Relaxed structures: Fm-3m NaCl(100) on P63/mmc MnTe(10-12)

5 cells of NaCl(100) on 2 of MnTe(10-12), with [011] along [1-210]; the film is strained by +4.8% and −1.2% in the plane and −0.5% along its normal. The learned potential PET-MAD placed the film on the substrate, for up to three pairs of terminations. DFT then relaxed up to 6 Å on each side of the interface, with the rest of the substrate held and the rest of the film rigid, and the same atoms of each slab alone.

The interface (35 Cl, 40 Mn, 35 Na and 40 Te atoms), relaxed in r2SCAN+rVV10:
150
Lattice="4.1127 0 0 0 19.383 0 0 0 56" pbc="T T F"
Te 2.058 2.885 6.79
Te 2.058 12.577 6.79
Mn 0.001 1.053 7.43
Mn 0.001 10.745 7.43
Mn 2.054 5.636 7.596
Te 2.057 8.469 7.554
Mn 2.054 15.327 7.596
Te 2.057 18.16 7.554
Te 0.001 5.329 9.478
Te 0.001 15.02 9.478
Mn 2.057 3.224 9.734
Mn 2.057 12.915 9.734
Mn 0.002 8.206 9.76
Mn 0.002 17.897 9.76
Te 0.002 1.311 10.297
Te 0.002 11.002 10.297
Te 2.056 7.89 11.983
Te 2.056 17.582 11.983
Mn 2.056 1.058 12.386
Mn 0 5.904 12.386
Mn 2.056 10.749 12.386
Mn 0 15.595 12.386
Te 2.056 3.917 12.788
Te 2.056 13.609 12.788
Te 0 0.817 14.398
Te 0 10.508 14.398
Mn 0 3.676 14.8
Mn 2.056 8.522 14.8
Mn 0 13.367 14.8
Mn 2.056 18.213 14.8
Te 0 6.535 15.203
Te 0 16.227 15.203
Te 2.056 3.435 16.813
Te 2.056 13.126 16.813
Mn 0 1.448 17.215
Mn 2.056 6.294 17.215
Mn 0 11.139 17.215
Mn 2.056 15.985 17.215
Te 2.056 9.153 17.618
Te 2.056 18.844 17.618
Te 0 6.052 19.228
Te 0 15.744 19.228
Mn 2.056 4.066 19.631
Mn 0 8.912 19.631
Mn 2.056 13.757 19.631
Mn 0 18.603 19.631
Te 0 2.079 20.033
Te 0 11.771 20.033
Te 2.056 8.67 21.643
Te 2.056 18.362 21.643
Mn 2.056 1.838 22.046
Mn 0 6.684 22.046
Mn 2.056 11.529 22.046
Mn 0 16.375 22.046
Te 2.056 4.697 22.448
Te 2.056 14.389 22.448
Te 0 1.597 24.058
Te 0 11.288 24.058
Mn 0 4.456 24.46
Mn 2.056 9.302 24.46
Mn 0 14.147 24.46
Mn 2.056 18.993 24.46
Te 4.111 7.311 24.904
Te 0 17.011 24.93
Te 2.046 13.884 26.435
Te 2.049 4.186 26.493
Mn 0.025 2.237 26.987
Mn 2.042 6.996 26.976
Mn 0.023 11.912 26.964
Mn 2.047 16.718 27.045
Te 2.139 0.193 27.395
Te 2.132 9.866 27.357
Te 4.055 6.793 29.051
Te 4.057 16.454 29.134
Mn 1.962 14.327 29.186
Mn 0.189 9.628 29.283
Mn 0.204 0.016 29.357
Mn 1.983 4.739 29.371
Te 4.041 12.434 29.747
Te 4.063 2.824 29.792
Cl 1.579 19.293 31.585
Cl 1.575 8.924 31.78
Na 2.147 2.487 32.175
Na 3.839 6.856 32.223
Na 3.707 17.57 32.338
Cl 1.813 5.107 32.364
Na 3.715 10.649 32.586
Na 3.765 14.063 32.666
Cl 1.693 15.864 32.681
Cl 1.707 12.318 32.939
Cl 3.624 2.53 34.945
Na 1.654 4.637 35.109
Cl 3.687 18.114 35.247
Na 1.604 0.575 35.319
Cl 3.74 6.554 35.25
Na 1.676 8.452 35.348
Na 1.667 16.088 35.35
Cl 3.73 10.279 35.364
Na 1.678 12.305 35.486
Cl 3.734 14.226 35.466
Cl 1.652 0.654 38.1
Na 3.709 2.592 38.1
Cl 1.652 4.53 38.1
Na 3.709 6.468 38.1
Cl 1.652 8.407 38.1
Na 3.709 10.345 38.1
Cl 1.652 12.283 38.1
Na 3.709 14.222 38.1
Cl 1.652 16.16 38.1
Na 3.709 18.098 38.1
Na 1.652 0.654 40.861
Cl 3.709 2.592 40.861
Na 1.652 4.53 40.861
Cl 3.709 6.468 40.861
Na 1.652 8.407 40.861
Cl 3.709 10.345 40.861
Na 1.652 12.283 40.861
Cl 3.709 14.222 40.861
Na 1.652 16.16 40.861
Cl 3.709 18.098 40.861
Cl 1.652 0.654 43.622
Na 3.709 2.592 43.622
Cl 1.652 4.53 43.622
Na 3.709 6.468 43.622
Cl 1.652 8.407 43.622
Na 3.709 10.345 43.622
Cl 1.652 12.283 43.622
Na 3.709 14.222 43.622
Cl 1.652 16.16 43.622
Na 3.709 18.098 43.622
Na 1.663 0.66 46.402
Cl 3.708 2.591 46.371
Na 1.663 4.536 46.402
Cl 3.708 6.468 46.371
Na 1.663 8.413 46.402
Cl 3.708 10.344 46.371
Na 1.663 12.29 46.402
Cl 3.708 14.221 46.371
Na 1.663 16.166 46.402
Cl 3.708 18.098 46.371
Na 3.711 2.592 49.092
Na 3.711 6.468 49.092
Na 3.711 10.345 49.092
Na 3.711 14.221 49.092
Na 3.711 18.098 49.092
Cl 1.653 0.651 49.194
Cl 1.653 4.528 49.194
Cl 1.653 8.404 49.194
Cl 1.653 12.281 49.194
Cl 1.653 16.158 49.194

The strained slab of Fm-3m NaCl(100) alone (35 Cl and 35 Na atoms), relaxed in r2SCAN+rVV10:
70
Lattice="4.1127 0 0 0 19.383 0 0 0 30.24" pbc="T T F"
Cl 1.645 0.646 6.791
Cl 1.65 4.52 6.792
Cl 1.657 8.398 6.789
Cl 1.651 12.275 6.79
Cl 1.649 16.151 6.791
Na 3.708 2.583 6.893
Na 3.71 6.457 6.89
Na 3.711 10.335 6.889
Na 3.712 14.212 6.894
Na 3.704 18.088 6.891
Na 1.645 0.649 9.572
Cl 3.705 2.584 9.609
Na 1.648 4.524 9.573
Cl 3.705 6.463 9.606
Na 1.649 8.403 9.57
Cl 3.708 10.339 9.606
Na 1.648 12.278 9.573
Cl 3.702 14.216 9.609
Na 1.646 16.156 9.577
Cl 3.701 18.093 9.608
Cl 1.646 0.65 12.357
Na 3.703 2.588 12.357
Cl 1.646 4.527 12.357
Na 3.703 6.465 12.357
Cl 1.646 8.403 12.357
Na 3.703 10.342 12.357
Cl 1.646 12.28 12.357
Na 3.703 14.218 12.357
Cl 1.646 16.157 12.357
Na 3.703 18.095 12.357
Na 1.646 0.65 15.118
Cl 3.703 2.588 15.118
Na 1.646 4.527 15.118
Cl 3.703 6.465 15.118
Na 1.646 8.403 15.118
Cl 3.703 10.342 15.118
Na 1.646 12.28 15.118
Cl 3.703 14.218 15.118
Na 1.646 16.157 15.118
Cl 3.703 18.095 15.118
Cl 1.646 0.65 17.879
Na 3.703 2.588 17.879
Cl 1.646 4.527 17.879
Na 3.703 6.465 17.879
Cl 1.646 8.403 17.879
Na 3.703 10.342 17.879
Cl 1.646 12.28 17.879
Na 3.703 14.218 17.879
Cl 1.646 16.157 17.879
Na 3.703 18.095 17.879
Cl 3.702 2.588 20.628
Cl 3.702 6.464 20.628
Cl 3.702 10.341 20.628
Cl 3.702 14.218 20.628
Cl 3.702 18.094 20.628
Na 1.657 0.656 20.659
Na 1.657 4.533 20.659
Na 1.657 8.409 20.659
Na 1.657 12.286 20.659
Na 1.657 16.163 20.659
Na 3.704 2.588 23.349
Na 3.704 6.465 23.349
Na 3.704 10.341 23.349
Na 3.704 14.218 23.349
Na 3.704 18.095 23.349
Cl 1.647 0.648 23.451
Cl 1.647 4.524 23.451
Cl 1.647 8.401 23.451
Cl 1.647 12.278 23.451
Cl 1.647 16.154 23.451
